Relaxed crystal structures

AgCuIn2S4 (I-4), relaxed in r2SCAN+rVV10:
{"group": "I-4", "cell": {"a": 5.643, "c": 11.313}, "sites": [["Ag", "2a", 0, 0, 0], ["Cu", "2c", 0, 0.5, 0.25], ["In", "2b", 0, 0, 0.5], ["In", "2d", 0, 0.5, 0.75], ["S", "8g", 0.2401, 0.2681, 0.1331]]}
